Computed properties of Li2PbGeSe3S (Cm)

This crystal was built from Li2PbGeSe4 (I-42m; itself a constructed crystal) by replacing 25% of the Se by S in an ordered pattern.

HSE06: hybrid DFT (our DFT code), gave the structure
r2SCAN: meta-GGA DFT (our DFT code), relaxed for itself
PET-OMat-S: machine-learned potential, relaxed for itself

Computing times, on virtual CPUs of a shared AMD EPYC server
Method | k-points | One run
HSE06 (our DFT code) | 4×4×4 | 78 s on 2 CPUs
r2SCAN (our DFT code) | 5×5×5 | 83 s on 1 CPU
rSCAN (GPAW) | 5×5×5 | not given
MS0 (VASP) | 5×5×5 | not given
M06-SX (VASP) | 3×3×3 | not given
G0W0@r2SCAN (VASP) | 4×4×4 | not given
evGW@r2SCAN (VASP) | 2×2×2 | not given
PET-OMat-S | n/a | under 1 s on 1 CPU
One run is the wall time to compute the 8-atom cell from scratch, at fixed geometry with those k-points, plus any analysis of its bands, orbitals and charges, which differs between methods. Semilocal runs correct the energies, forces and stresses of HSE06 (our DFT code) for a coarse k-mesh, and a single run's time leaves them out.

Spin-orbit coupling is left out of the properties listed below, though the crystal holds Pb. The formation energy's elemental references include the S8 molecule. A review of the runs doubts the band gap from G0W0@r2SCAN (VASP) and evGW@r2SCAN (VASP), as the result may have an error that comes from the set-up or the analysis.

The crystal is monoclinic (Cm). Its primitive cell in fractional coordinates:
a, b, c = 6.327, 6.327, 6.303 Å; α, β, γ = 115.29°, 115.29°, 98.45°
Li 0.7463 0.2646 0.495
Li 0.2646 0.7463 0.495
Ge 0.5054 0.5054 0.0213
S 0.5552 0.5552 0.414
Se 0.4558 0.858 0
Se 0.1364 0.1364 0.6263
Se 0.858 0.4558 0
Pb 0.9785 0.9785 0.9484

Li has 1 S at 2.46 and 3 Se at 2.57 to 2.62 Å; Ge has 1 S at 2.23 and 3 Se at 2.35 to 2.36 Å; Pb has 1 S at 2.86 and 3 Se at 3.05 to 3.14 Å.

Property | HSE06 | r2SCAN | PET-OMat-S
Band gap (eV) | 2.48 | 2.06 | n/a
Formation energy (eV/atom) | −0.840 | −0.883 | −0.760
Volume per atom (Å³) | 23.60 | 23.61 | 24.19
Bulk modulus (GPa) | n/a | n/a | 24
Harmonic-mean electron mass (m_e) | n/a | 0.405 | n/a
Shear modulus (GPa) | n/a | n/a | 17

In HSE06 the gap is indirect. evGW@r2SCAN tends to overestimate gaps. The self-consistent evGW@r2SCAN in the program VASP gives a band gap of 2.60 eV.

At 0 K, HSE06 finds no imaginary vibration at the zone centre.